Relaxed structures from a DFT study of these cases:
- a 2-atom Pd cluster on hydroxylated α-Al2O3(0001), with 15.3 bridging OH per nm²
- a single Pd adatom on hydroxylated α-Al2O3(0001), with 15.3 bridging OH per nm²
- a 3-atom Pd cluster on hydroxylated α-Al2O3(0001), with 15.3 bridging OH per nm²
- a 4-atom Pd cluster on hydroxylated α-Al2O3(0001), with 15.3 bridging OH per nm²
- a 5-atom Pd cluster on hydroxylated α-Al2O3(0001), with 15.3 bridging OH per nm²
- a 6-atom Pd cluster on hydroxylated α-Al2O3(0001), with 15.3 bridging OH per nm²

They can include metastable forms and reference structures, such as a clean host or a free molecule. Learned potentials proposed many of the starting structures, and made any amorphous part.

A slab (Al49H21O84Pd), relaxed in r2SCAN+rVV10 with the first 35 atoms held:
155
Lattice="12.5758 0 0 -6.2879 10.891 0 0 0 26" pbc="T T F"
Al 0.001 0 2
Al 8.085 1.556 2
Al 3.594 3.112 2
Al -0.897 4.668 2
Al 7.187 6.224 2
Al 2.696 7.78 2
Al -1.796 9.336 2
O 11.002 0.59 2.137
O 1.299 1.069 2.137
O 3.871 1.453 2.137
O 6.511 2.146 2.137
O 9.383 2.625 2.137
O -0.621 3.009 2.137
O 2.019 3.702 2.137
O 4.892 4.181 2.137
O 7.464 4.565 2.137
O -2.472 5.258 2.137
O 0.401 5.737 2.137
O 2.972 6.121 2.137
O 5.612 6.814 2.137
O -4.091 7.293 2.137
O -1.519 7.677 2.137
O 1.121 8.369 2.137
O 3.994 8.848 2.137
O 6.565 9.233 2.137
O -3.37 9.925 2.137
O -0.498 10.404 2.137
O 2.074 10.788 2.137
Al 5.39 1.038 3.002
Al 0.899 2.594 3.002
Al 8.984 4.149 3.002
Al 4.492 5.705 3.002
Al 0.001 7.261 3.002
Al -4.49 8.817 3.002
Al 3.594 10.373 3.002
Al 2.695 0.519 3.282
Al 10.78 2.075 3.281
Al 6.288 3.63 3.281
Al 1.797 5.187 3.282
Al -2.693 6.743 3.28
Al 5.389 8.299 3.28
Al 0.899 9.854 3.281
O 4.275 0.065 4.28
O 6.788 0.56 4.278
O 9.597 0.933 4.278
O -0.216 1.621 4.281
O 2.297 2.114 4.279
O 5.106 2.489 4.279
O 7.869 3.178 4.281
O 10.382 3.671 4.279
O 0.615 4.044 4.279
O 3.378 4.733 4.281
O 5.891 5.228 4.278
O 8.7 5.601 4.279
O -1.114 6.288 4.281
O 1.398 6.782 4.278
O 4.209 7.156 4.28
O 6.971 7.845 4.278
O -3.092 8.338 4.279
O -0.284 8.712 4.279
O 2.477 9.401 4.278
O 4.992 9.895 4.278
O -4.776 10.267 4.28
Al 7.189 6.223 5.14
Al 0 0 5.154
Al 8.084 1.555 5.152
Al 3.595 3.11 5.153
Al -0.895 4.666 5.153
Al 2.693 7.778 5.152
Al -1.794 9.334 5.151
Al 5.387 1.038 5.613
Al 0.897 2.591 5.614
Al 8.984 4.147 5.611
Al 4.489 5.706 5.613
Al -0.003 7.261 5.613
Al -4.49 8.819 5.607
Al 3.587 10.378 5.608
O 8.359 0.122 6.462
O 11.187 0.476 6.465
O 1.111 0.959 6.468
O 3.869 1.677 6.465
O 6.694 2.033 6.469
O 9.197 2.519 6.466
O -0.622 3.232 6.464
O 2.204 3.588 6.469
O 4.707 4.077 6.468
O 7.461 4.785 6.46
O -2.29 5.145 6.47
O 0.214 5.631 6.467
O 2.97 6.343 6.463
O 5.806 6.709 6.467
O 8.298 7.188 6.469
O -1.522 7.9 6.465
O 1.304 8.254 6.47
O 3.798 8.744 6.454
O 6.562 9.446 6.462
O -3.185 9.813 6.465
O -0.683 10.299 6.466
Al 2.697 0.516 7.391
Al 10.782 2.072 7.389
Al 6.287 3.623 7.394
Al 1.799 5.185 7.39
Al -2.687 6.74 7.394
Al 5.366 8.309 7.36
Al 0.902 9.851 7.388
Al 12.552 0.015 7.732
Al 8.064 1.576 7.724
Al 3.569 3.13 7.726
Al -0.919 4.687 7.725
Al 7.178 6.218 7.697
Al 2.675 7.797 7.731
Al -1.815 9.356 7.722
O 4.234 7.326 8.547
O 6.938 0.442 8.609
O 9.605 1.099 8.566
O -0.424 1.538 8.63
O 2.442 1.996 8.606
O 5.112 2.659 8.572
O 7.658 3.097 8.627
O -2.045 3.554 8.608
O 0.622 4.212 8.569
O 3.171 4.653 8.628
O 6.038 5.127 8.601
H 3.924 5.269 8.646
O 8.705 5.769 8.571
O -1.32 6.21 8.628
O 1.555 6.665 8.616
O 6.823 7.783 8.623
O -2.954 8.228 8.6
H 7.578 8.409 8.578
O -0.277 8.877 8.568
O 2.273 9.321 8.624
O 5.134 9.77 8.586
H 3.032 9.93 8.648
O -4.765 10.42 8.555
O -2.219 10.874 8.629
H 4.821 0.598 8.655
H 0.332 2.15 8.655
H 8.41 3.713 8.659
H -0.57 6.828 8.654
H 7.33 0.158 9.438
H 2.811 1.708 9.444
H -1.661 3.274 9.441
H 1.95 6.383 9.445
H 9.778 1.341 9.475
H 5.282 2.91 9.479
H 0.789 4.468 9.476
H 6.391 4.888 9.462
H 8.827 6.037 9.483
H 4.471 7.509 9.472
H -2.61 7.964 9.456
H -0.108 9.126 9.476
H 5.426 9.481 9.469
H -4.603 10.582 9.484
Pd 6.402 7.737 10.682

A slab (Al49H21O84Pd), relaxed in r2SCAN+rVV10 with the first 35 atoms held:
155
Lattice="12.5758 0 0 -6.2879 10.891 0 0 0 26" pbc="T T F"
Al 0.001 0 2
Al 8.085 1.556 2
Al 3.594 3.112 2
Al -0.897 4.668 2
Al 7.187 6.224 2
Al 2.696 7.78 2
Al -1.796 9.336 2
O 11.002 0.59 2.137
O 1.299 1.069 2.137
O 3.871 1.453 2.137
O 6.511 2.146 2.137
O 9.383 2.625 2.137
O -0.621 3.009 2.137
O 2.019 3.702 2.137
O 4.892 4.181 2.137
O 7.464 4.565 2.137
O -2.472 5.258 2.137
O 0.401 5.737 2.137
O 2.972 6.121 2.137
O 5.612 6.814 2.137
O -4.091 7.293 2.137
O -1.519 7.677 2.137
O 1.121 8.369 2.137
O 3.994 8.848 2.137
O 6.565 9.233 2.137
O -3.37 9.925 2.137
O -0.498 10.404 2.137
O 2.074 10.788 2.137
Al 5.39 1.038 3.002
Al 0.899 2.594 3.002
Al 8.984 4.149 3.002
Al 4.492 5.705 3.002
Al 0.001 7.261 3.002
Al -4.49 8.817 3.002
Al 3.594 10.373 3.002
Al 2.695 0.519 3.279
Al 10.78 2.075 3.28
Al 6.289 3.631 3.279
Al 1.797 5.186 3.279
Al -2.694 6.742 3.28
Al 5.392 8.299 3.279
Al 0.898 9.855 3.278
O 4.274 0.066 4.278
O 6.788 0.559 4.277
O 9.596 0.932 4.279
O -0.216 1.622 4.28
O 2.297 2.116 4.277
O 5.106 2.489 4.278
O 7.869 3.177 4.28
O 10.381 3.67 4.279
O 0.615 4.045 4.279
O 3.377 4.734 4.28
O 5.89 5.228 4.278
O 8.7 5.6 4.279
O -1.113 6.289 4.281
O 1.399 6.784 4.279
O 4.209 7.156 4.279
O 6.97 7.845 4.281
O -3.093 8.338 4.278
O -0.282 8.712 4.28
O 2.48 9.401 4.278
O 4.992 9.894 4.278
O -4.775 10.267 4.278
Al 2.698 7.779 5.141
Al 0.002 -0.001 5.152
Al 8.084 1.556 5.154
Al 3.593 3.111 5.152
Al -0.897 4.667 5.154
Al 7.19 6.222 5.153
Al -1.798 9.334 5.151
Al 5.384 1.043 5.608
Al 0.896 2.594 5.612
Al 8.981 4.148 5.613
Al 4.492 5.703 5.61
Al -0.002 7.262 5.613
Al -4.494 8.817 5.612
Al 3.594 10.375 5.606
O 8.359 0.111 6.463
O 11.188 0.478 6.464
O 1.114 0.964 6.465
O 3.867 1.678 6.461
O 6.696 2.032 6.465
O 9.196 2.514 6.467
O -0.622 3.233 6.465
O 2.203 3.589 6.469
O 4.706 4.075 6.465
O 7.462 4.788 6.463
O -2.288 5.145 6.468
O 0.215 5.633 6.468
O 2.968 6.341 6.458
O 5.795 6.702 6.469
O 8.299 7.187 6.467
O -1.521 7.9 6.462
O 1.314 8.266 6.468
O 3.806 8.744 6.469
O 6.562 9.456 6.464
O -3.187 9.811 6.469
O -0.693 10.3 6.455
Al 2.698 0.516 7.389
Al 10.781 2.072 7.391
Al 6.291 3.628 7.39
Al 1.796 5.18 7.395
Al -2.693 6.74 7.39
Al 5.397 8.296 7.395
Al 0.876 9.864 7.364
Al 12.558 0.02 7.721
Al 8.062 1.572 7.73
Al 3.572 3.132 7.723
Al -0.922 4.686 7.726
Al 7.165 6.243 7.725
Al 2.686 7.774 7.697
Al -1.817 9.353 7.728
O 6.933 0.435 8.589
H 4.828 0.595 8.649
O 9.609 1.085 8.554
O -0.422 1.539 8.629
O 2.447 1.998 8.61
O 5.113 2.656 8.567
O 7.661 3.094 8.629
O -2.049 3.552 8.606
O 0.62 4.215 8.573
O 3.167 4.654 8.627
O 6.04 5.11 8.609
O 8.706 5.768 8.57
O -1.32 6.208 8.628
O 1.546 6.681 8.6
H -0.567 6.823 8.647
O 4.213 7.326 8.571
O 6.764 7.766 8.628
O -2.937 8.22 8.615
O -0.26 8.883 8.55
O 2.332 9.339 8.619
O 5.13 9.784 8.598
H 3.086 9.965 8.573
O -4.768 10.433 8.568
O -2.218 10.877 8.624
H 0.33 2.153 8.655
H 8.417 3.705 8.655
H 3.919 5.27 8.659
H 7.515 8.383 8.655
H 2.843 1.713 9.437
H -1.678 3.264 9.443
H 6.428 4.829 9.44
H -2.539 7.939 9.443
H 7.232 0.155 9.47
H 9.772 1.249 9.482
H 5.283 2.907 9.474
H 0.788 4.471 9.479
H 8.87 6.03 9.475
H 1.902 6.445 9.461
H 4.329 7.598 9.484
H -0.041 9.078 9.474
H 5.472 9.519 9.456
H -4.604 10.689 9.475
Pd 1.963 9.257 10.689

A slab (Al49H21O84Pd), relaxed in PBEsol with the first 35 atoms held:
155
Lattice="12.5758 0 0 -6.2879 10.891 0 0 0 26" pbc="T T F"
Al 0.001 0 2
Al 8.085 1.556 2
Al 3.594 3.112 2
Al -0.897 4.668 2
Al 7.187 6.224 2
Al 2.696 7.78 2
Al -1.796 9.336 2
O 11.002 0.59 2.137
O 1.299 1.069 2.137
O 3.871 1.453 2.137
O 6.511 2.146 2.137
O 9.383 2.625 2.137
O -0.621 3.009 2.137
O 2.019 3.702 2.137
O 4.892 4.181 2.137
O 7.464 4.565 2.137
O -2.472 5.258 2.137
O 0.401 5.737 2.137
O 2.972 6.121 2.137
O 5.612 6.814 2.137
O -4.091 7.293 2.137
O -1.519 7.677 2.137
O 1.121 8.369 2.137
O 3.994 8.848 2.137
O 6.565 9.233 2.137
O -3.37 9.925 2.137
O -0.498 10.404 2.137
O 2.074 10.788 2.137
Al 5.39 1.038 3.002
Al 0.899 2.594 3.002
Al 8.984 4.149 3.002
Al 4.492 5.705 3.002
Al 0.001 7.261 3.002
Al -4.49 8.817 3.002
Al 3.594 10.373 3.002
Al 2.695 0.519 3.294
Al 10.78 2.075 3.293
Al 6.288 3.63 3.293
Al 1.797 5.187 3.294
Al -2.693 6.743 3.292
Al 5.389 8.299 3.292
Al 0.899 9.854 3.292
O 4.274 0.067 4.29
O 6.786 0.558 4.287
O 9.599 0.934 4.287
O -0.217 1.623 4.29
O 2.296 2.112 4.289
O 5.108 2.489 4.289
O 7.867 3.18 4.29
O 10.381 3.67 4.288
O 0.618 4.044 4.288
O 3.377 4.734 4.291
O 5.889 5.226 4.288
O 8.703 5.601 4.289
O -1.116 6.29 4.291
O 1.396 6.78 4.287
O 4.212 7.155 4.29
O 6.97 7.847 4.288
O -3.094 8.335 4.289
O -0.282 8.711 4.288
O 2.475 9.403 4.287
O 4.991 9.892 4.287
O -4.773 10.267 4.29
Al 0 -0.001 5.168
Al 8.084 1.555 5.165
Al 3.594 3.11 5.167
Al -0.895 4.665 5.166
Al 7.189 6.223 5.154
Al 2.692 7.777 5.165
Al -1.794 9.334 5.165
Al 5.386 1.038 5.625
Al 0.896 2.59 5.626
Al 8.984 4.147 5.623
Al 4.488 5.706 5.626
Al -0.003 7.26 5.626
Al -4.491 8.819 5.62
Al 3.586 10.378 5.62
O 8.358 0.123 6.479
O 11.187 0.476 6.483
O 1.11 0.957 6.487
O 3.868 1.677 6.483
O 6.693 2.033 6.488
O 9.197 2.519 6.484
O -0.623 3.233 6.481
O 2.203 3.587 6.488
O 4.707 4.076 6.487
O 7.46 4.786 6.477
O -2.29 5.145 6.491
O 0.214 5.63 6.486
O 2.968 6.344 6.479
O 5.808 6.71 6.488
O 8.297 7.189 6.492
O -1.522 7.901 6.482
O 1.303 8.253 6.49
O 3.794 8.743 6.47
O 6.561 9.445 6.481
O -3.184 9.813 6.484
O -0.683 10.298 6.484
Al 2.696 0.516 7.411
Al 10.782 2.072 7.409
Al 6.287 3.623 7.415
Al 1.798 5.184 7.41
Al -2.686 6.74 7.416
Al 5.36 8.31 7.379
Al 0.903 9.851 7.408
Al 7.177 6.218 7.725
Al -1.815 9.358 7.749
Al 12.548 0.013 7.762
Al 8.062 1.577 7.752
Al 3.567 3.13 7.754
Al -0.92 4.688 7.753
Al 2.674 7.797 7.762
O 6.934 0.436 8.646
O 9.607 1.087 8.595
O 2.435 1.99 8.642
O 5.114 2.642 8.601
O -2.048 3.549 8.646
O 0.625 4.196 8.598
O 6.032 5.121 8.637
O 8.708 5.753 8.602
O 4.238 7.306 8.57
O -2.956 8.223 8.638
H 7.594 8.438 8.616
O -0.273 8.86 8.596
O 5.117 9.767 8.612
O -4.762 10.399 8.58
H 4.838 0.617 8.675
O -0.419 1.546 8.662
H 0.352 2.164 8.675
O 7.662 3.106 8.659
H 8.426 3.73 8.68
O 3.176 4.662 8.66
H 3.94 5.289 8.662
O -1.315 6.22 8.661
O 1.551 6.658 8.654
H -0.552 6.847 8.674
O 6.833 7.792 8.665
O 2.278 9.331 8.655
H 3.056 9.941 8.666
O -2.215 10.884 8.661
H 7.388 0.112 9.443
H -1.603 3.229 9.448
H 9.78 1.372 9.503
H 2.861 1.665 9.453
H 5.285 2.932 9.507
H 0.791 4.496 9.502
H 6.441 4.848 9.475
H 8.825 6.064 9.512
H 2.006 6.339 9.452
H 4.519 7.509 9.5
H -2.546 7.92 9.465
H -0.104 9.153 9.502
H 5.429 9.44 9.497
H -4.603 10.595 9.514
Pd 6.325 7.811 10.677

A slab (Al49H21O84Pd), relaxed in rev-vdW-DF2 with the first 35 atoms held:
155
Lattice="12.5758 0 0 -6.2879 10.891 0 0 0 26" pbc="T T F"
Al 0.001 0 2
Al 8.085 1.556 2
Al 3.594 3.112 2
Al -0.897 4.668 2
Al 7.187 6.224 2
Al 2.696 7.78 2
Al -1.796 9.336 2
O 11.002 0.59 2.137
O 1.299 1.069 2.137
O 3.871 1.453 2.137
O 6.511 2.146 2.137
O 9.383 2.625 2.137
O -0.621 3.009 2.137
O 2.019 3.702 2.137
O 4.892 4.181 2.137
O 7.464 4.565 2.137
O -2.472 5.258 2.137
O 0.401 5.737 2.137
O 2.972 6.121 2.137
O 5.612 6.814 2.137
O -4.091 7.293 2.137
O -1.519 7.677 2.137
O 1.121 8.369 2.137
O 3.994 8.848 2.137
O 6.565 9.233 2.137
O -3.37 9.925 2.137
O -0.498 10.404 2.137
O 2.074 10.788 2.137
Al 5.39 1.038 3.002
Al 0.899 2.594 3.002
Al 8.984 4.149 3.002
Al 4.492 5.705 3.002
Al 0.001 7.261 3.002
Al -4.49 8.817 3.002
Al 3.594 10.373 3.002
Al 2.695 0.519 3.301
Al 10.78 2.075 3.301
Al 6.288 3.63 3.301
Al 1.797 5.187 3.301
Al -2.693 6.743 3.3
Al 5.389 8.299 3.3
Al 0.899 9.854 3.3
O 4.273 0.066 4.3
O 6.788 0.558 4.297
O 9.598 0.935 4.298
O -0.218 1.622 4.3
O 2.298 2.112 4.299
O 5.108 2.49 4.299
O 7.867 3.179 4.3
O 10.382 3.669 4.298
O 0.617 4.045 4.299
O 3.376 4.733 4.301
O 5.891 5.226 4.298
O 8.702 5.603 4.299
O -1.117 6.289 4.301
O 1.398 6.78 4.297
O 4.211 7.157 4.3
O 6.969 7.845 4.298
O -3.093 8.335 4.299
O -0.282 8.713 4.298
O 2.475 9.402 4.298
O 4.993 9.892 4.297
O -4.774 10.268 4.3
Al 0 0 5.181
Al 8.084 1.555 5.18
Al 3.595 3.11 5.181
Al -0.895 4.666 5.181
Al 7.189 6.223 5.168
Al 2.693 7.778 5.18
Al -1.794 9.334 5.179
Al 5.387 1.038 5.641
Al 0.896 2.591 5.643
Al 8.984 4.147 5.64
Al 4.489 5.706 5.643
Al -0.003 7.26 5.642
Al -4.491 8.819 5.636
Al 3.587 10.378 5.636
O 8.358 0.121 6.501
O 11.187 0.478 6.504
O 1.113 0.958 6.507
O 3.868 1.676 6.505
O 6.693 2.035 6.508
O 9.199 2.519 6.505
O -0.623 3.231 6.503
O 2.203 3.59 6.508
O 4.709 4.077 6.507
O 7.459 4.784 6.498
O -2.29 5.147 6.509
O 0.216 5.631 6.507
O 2.969 6.342 6.502
O 5.806 6.711 6.509
O 8.299 7.189 6.512
O -1.523 7.898 6.504
O 1.303 8.255 6.509
O 3.798 8.744 6.492
O 6.562 9.444 6.503
O -3.185 9.815 6.504
O -0.681 10.298 6.505
Al 2.697 0.516 7.439
Al 10.783 2.072 7.437
Al 6.287 3.623 7.442
Al 1.799 5.184 7.438
Al -2.686 6.74 7.443
Al 5.364 8.309 7.409
Al 0.903 9.851 7.436
Al 12.552 0.016 7.785
Al 8.063 1.576 7.778
Al 3.568 3.131 7.78
Al -0.919 4.688 7.779
Al 7.177 6.218 7.751
Al 2.674 7.797 7.785
Al -1.815 9.357 7.775
O 9.607 1.086 8.625
O 5.114 2.645 8.631
O 0.625 4.197 8.628
O 8.708 5.753 8.629
O 4.236 7.312 8.604
H 7.596 8.423 8.649
O -0.274 8.862 8.626
O 5.122 9.771 8.644
O -4.762 10.405 8.612
O 6.927 0.443 8.671
H 4.837 0.611 8.718
O -0.418 1.544 8.693
O 2.431 1.997 8.668
H 0.347 2.162 8.718
O 7.663 3.103 8.69
O 10.52 3.555 8.67
H 8.425 3.726 8.721
O 3.177 4.659 8.691
O 6.026 5.127 8.66
H 3.939 5.282 8.706
O -1.315 6.216 8.691
O 1.544 6.665 8.678
H -0.555 6.841 8.718
O 6.832 7.787 8.698
O -2.964 8.229 8.66
O 2.278 9.327 8.687
H 3.048 9.941 8.71
O -2.214 10.88 8.692
H 7.333 0.15 9.502
H 9.78 1.341 9.541
H 2.814 1.701 9.509
H 5.285 2.908 9.546
H -1.657 3.266 9.506
H 0.791 4.467 9.542
H 6.389 4.882 9.527
H 8.83 6.029 9.549
H 1.954 6.375 9.51
H 4.473 7.505 9.538
H -2.608 7.958 9.521
H -0.107 9.124 9.542
H 5.42 9.481 9.536
H -4.602 10.586 9.549
Pd 6.413 7.756 10.77

A slab (Al49H21O84Pd2), relaxed in r2SCAN+rVV10 with the first 35 atoms held:
156
Lattice="12.5758 0 0 -6.2879 10.891 0 0 0 26" pbc="T T F"
Al 0.001 0 2
Al 8.085 1.556 2
Al 3.594 3.112 2
Al -0.897 4.668 2
Al 7.187 6.224 2
Al 2.696 7.78 2
Al -1.796 9.336 2
O 11.002 0.59 2.137
O 1.299 1.069 2.137
O 3.871 1.453 2.137
O 6.511 2.146 2.137
O 9.383 2.625 2.137
O -0.621 3.009 2.137
O 2.019 3.702 2.137
O 4.892 4.181 2.137
O 7.464 4.565 2.137
O -2.472 5.258 2.137
O 0.401 5.737 2.137
O 2.972 6.121 2.137
O 5.612 6.814 2.137
O -4.091 7.293 2.137
O -1.519 7.677 2.137
O 1.121 8.369 2.137
O 3.994 8.848 2.137
O 6.565 9.233 2.137
O -3.37 9.925 2.137
O -0.498 10.404 2.137
O 2.074 10.788 2.137
Al 5.39 1.038 3.002
Al 0.899 2.594 3.002
Al 8.984 4.149 3.002
Al 4.492 5.705 3.002
Al 0.001 7.261 3.002
Al -4.49 8.817 3.002
Al 3.594 10.373 3.002
Al 2.696 0.52 3.279
Al 10.781 2.075 3.278
Al 6.289 3.629 3.278
Al 1.797 5.186 3.279
Al -2.692 6.743 3.277
Al 5.39 8.3 3.277
Al 0.898 9.854 3.278
O 4.277 0.066 4.277
O 6.789 0.561 4.276
O 9.596 0.933 4.278
O -0.216 1.621 4.279
O 2.298 2.115 4.279
O 5.106 2.49 4.279
O 7.869 3.177 4.279
O 10.383 3.671 4.277
O 0.615 4.044 4.278
O 3.378 4.732 4.282
O 5.89 5.229 4.28
O 8.701 5.6 4.277
O -1.114 6.287 4.28
O 1.4 6.782 4.277
O 4.209 7.156 4.282
O 6.97 7.842 4.277
O -3.093 8.337 4.276
O -0.285 8.711 4.279
O 2.477 9.4 4.277
O 4.992 9.895 4.276
O -4.778 10.266 4.277
Al 7.191 6.223 5.138
Al 2.691 7.779 5.15
Al 0 0.001 5.154
Al 8.083 1.555 5.154
Al 3.595 3.109 5.158
Al -0.894 4.665 5.156
Al -1.796 9.335 5.153
Al 5.387 1.036 5.611
Al 0.898 2.591 5.613
Al 8.988 4.145 5.608
Al 4.488 5.705 5.611
Al -0.006 7.26 5.612
Al -4.489 8.819 5.605
Al 3.587 10.38 5.605
O 8.361 0.121 6.465
O 11.186 0.472 6.468
O 1.11 0.957 6.466
O 3.873 1.678 6.469
O 6.693 2.032 6.47
O 9.197 2.518 6.465
O -0.62 3.232 6.464
O 2.204 3.588 6.471
O 4.708 4.08 6.473
O 7.463 4.781 6.459
O -2.29 5.143 6.47
O 0.216 5.631 6.467
O 2.976 6.346 6.47
O 5.797 6.705 6.484
O 8.299 7.181 6.461
O -1.522 7.9 6.468
O 1.303 8.252 6.47
O 3.798 8.748 6.457
O 6.559 9.442 6.458
O -3.182 9.816 6.455
O -0.682 10.299 6.466
Al 2.699 0.515 7.398
Al 10.784 2.072 7.391
Al 6.286 3.621 7.392
Al 1.799 5.183 7.395
Al -2.682 6.738 7.406
Al 5.364 8.313 7.358
Al 0.9 9.852 7.393
Al 12.559 0.021 7.73
Al 8.065 1.573 7.725
Al 3.57 3.127 7.733
Al -0.917 4.687 7.726
Al 7.187 6.207 7.687
Al 2.67 7.796 7.721
Al -1.813 9.355 7.721
H 7.601 8.408 8.538
O -4.761 10.428 8.538
O 6.939 0.442 8.61
O 9.606 1.095 8.567
O -0.427 1.54 8.625
O 2.438 1.998 8.599
O 5.116 2.664 8.575
O 7.663 3.099 8.626
O -2.048 3.554 8.606
O 0.623 4.213 8.571
O 3.173 4.652 8.634
O 6.057 5.128 8.627
O 8.709 5.769 8.572
O -1.322 6.207 8.627
O 1.557 6.665 8.616
O 4.23 7.346 8.583
O 6.84 7.787 8.597
O -2.975 8.238 8.568
O -0.276 8.874 8.565
O 2.276 9.319 8.626
O 5.151 9.768 8.6
H 3.024 9.94 8.647
O -2.218 10.871 8.63
H 4.822 0.595 8.667
H 0.333 2.146 8.661
H 8.423 3.705 8.654
H 3.927 5.264 8.667
H -0.584 6.836 8.67
H 7.324 0.159 9.443
H -1.666 3.279 9.443
H 6.477 4.824 9.438
H 1.951 6.383 9.445
H 9.778 1.344 9.475
H 2.752 1.698 9.455
H 5.275 2.913 9.485
H 0.781 4.474 9.479
H 8.846 6.034 9.485
H 4.326 7.704 9.473
H -2.798 8.074 9.505
H -0.126 9.109 9.481
H 5.493 9.532 9.475
H -4.575 10.441 9.491
Pd 6.566 7.537 10.636
Pd -4.156 9.106 11.316

A slab (Al49H21O84Pd2, net moment 2 μB), relaxed in r2SCAN+rVV10 with the first 35 atoms held:
156
Lattice="12.5758 0 0 -6.2879 10.891 0 0 0 26" pbc="T T F"
Al 0.001 0 2
Al 8.085 1.556 2
Al 3.594 3.112 2
Al -0.897 4.668 2
Al 7.187 6.224 2
Al 2.696 7.78 2
Al -1.796 9.336 2
O 11.002 0.59 2.137
O 1.299 1.069 2.137
O 3.871 1.453 2.137
O 6.511 2.146 2.137
O 9.383 2.625 2.137
O -0.621 3.009 2.137
O 2.019 3.702 2.137
O 4.892 4.181 2.137
O 7.464 4.565 2.137
O -2.472 5.258 2.137
O 0.401 5.737 2.137
O 2.972 6.121 2.137
O 5.612 6.814 2.137
O -4.091 7.293 2.137
O -1.519 7.677 2.137
O 1.121 8.369 2.137
O 3.994 8.848 2.137
O 6.565 9.233 2.137
O -3.37 9.925 2.137
O -0.498 10.404 2.137
O 2.074 10.788 2.137
Al 5.39 1.038 3.002
Al 0.899 2.594 3.002
Al 8.984 4.149 3.002
Al 4.492 5.705 3.002
Al 0.001 7.261 3.002
Al -4.49 8.817 3.002
Al 3.594 10.373 3.002
Al 2.696 0.519 3.279
Al 10.78 2.074 3.278
Al 6.289 3.63 3.279
Al 1.799 5.187 3.278
Al -2.695 6.744 3.278
Al 5.39 8.299 3.278
Al 0.899 9.854 3.279
O 4.276 0.065 4.281
O 6.789 0.559 4.278
O 9.597 0.934 4.279
O -0.216 1.621 4.28
O 2.298 2.116 4.277
O 5.106 2.488 4.278
O 7.87 3.177 4.281
O 10.382 3.673 4.279
O 0.616 4.044 4.277
O 3.378 4.731 4.279
O 5.891 5.227 4.276
O 8.7 5.601 4.28
O -1.115 6.288 4.28
O 1.399 6.783 4.278
O 4.206 7.156 4.277
O 6.97 7.845 4.278
O -3.091 8.339 4.278
O -0.285 8.711 4.28
O 2.478 9.4 4.28
O 4.992 9.896 4.277
O -4.775 10.269 4.278
Al -0.895 4.666 5.141
Al 7.185 6.223 5.15
Al 8.085 1.555 5.156
Al 3.597 3.11 5.155
Al 2.697 7.778 5.154
Al -1.796 9.336 5.155
Al -6.288 10.89 5.154
Al 5.389 1.037 5.613
Al 0.902 2.59 5.608
Al 8.979 4.152 5.612
Al 4.489 5.705 5.61
Al 0 7.263 5.608
Al -4.495 8.821 5.608
Al 3.59 10.373 5.611
O 8.365 0.123 6.469
O 11.183 0.478 6.469
O 1.112 0.964 6.466
O 3.871 1.675 6.466
O 6.696 2.034 6.469
O 9.198 2.526 6.472
O -0.624 3.229 6.459
O 2.204 3.588 6.468
O 4.706 4.076 6.467
O 7.462 4.789 6.463
O -2.287 5.146 6.481
O 0.218 5.629 6.462
O 2.972 6.345 6.465
O 5.793 6.7 6.466
O 8.294 7.189 6.459
O -1.52 7.893 6.468
O 1.304 8.256 6.47
O 3.806 8.744 6.467
O 6.564 9.458 6.465
O -3.186 9.809 6.47
O -0.685 10.297 6.47
Al 2.697 0.516 7.393
Al 10.777 2.069 7.388
Al 6.289 3.629 7.395
Al 1.81 5.185 7.395
Al -2.71 6.75 7.376
Al 5.39 8.298 7.391
Al 0.902 9.853 7.395
Al 12.554 0.02 7.725
Al 8.061 1.578 7.729
Al 3.573 3.13 7.726
Al -0.895 4.668 7.694
Al 7.158 6.242 7.718
Al 2.674 7.8 7.726
Al -1.815 9.354 7.729
O 6.937 0.441 8.61
O 9.605 1.121 8.579
O -0.422 1.549 8.62
O 2.444 1.998 8.608
H 0.339 2.154 8.644
O 5.113 2.653 8.569
O 7.657 3.097 8.63
O -2.017 3.577 8.647
O 0.633 4.21 8.56
O 3.175 4.654 8.627
O 6.039 5.112 8.611
O 8.705 5.779 8.571
O -1.278 6.22 8.613
O 1.539 6.669 8.604
H -0.525 6.844 8.636
O 4.215 7.323 8.568
O 6.762 7.764 8.623
O -2.944 8.216 8.6
H 7.513 8.381 8.648
O -0.274 8.87 8.57
O 2.273 9.322 8.629
O 5.137 9.78 8.607
O -4.77 10.434 8.569
O -2.219 10.874 8.63
H 4.82 0.599 8.658
H 8.404 3.715 8.686
H 3.93 5.266 8.656
H 3.029 9.933 8.66
H 7.316 0.168 9.449
H 2.822 1.725 9.447
H -1.589 3.223 9.438
H 6.424 4.841 9.449
H 5.514 9.506 9.446
H 9.752 1.393 9.487
H 5.285 2.902 9.478
H 0.77 4.425 9.485
H 8.792 6.069 9.491
H 1.893 6.395 9.453
H 4.383 7.564 9.478
H -2.632 7.958 9.475
H -0.111 9.111 9.483
H -4.606 10.685 9.478
Pd -1.838 5.438 10.605
Pd 10.037 4.387 12.685
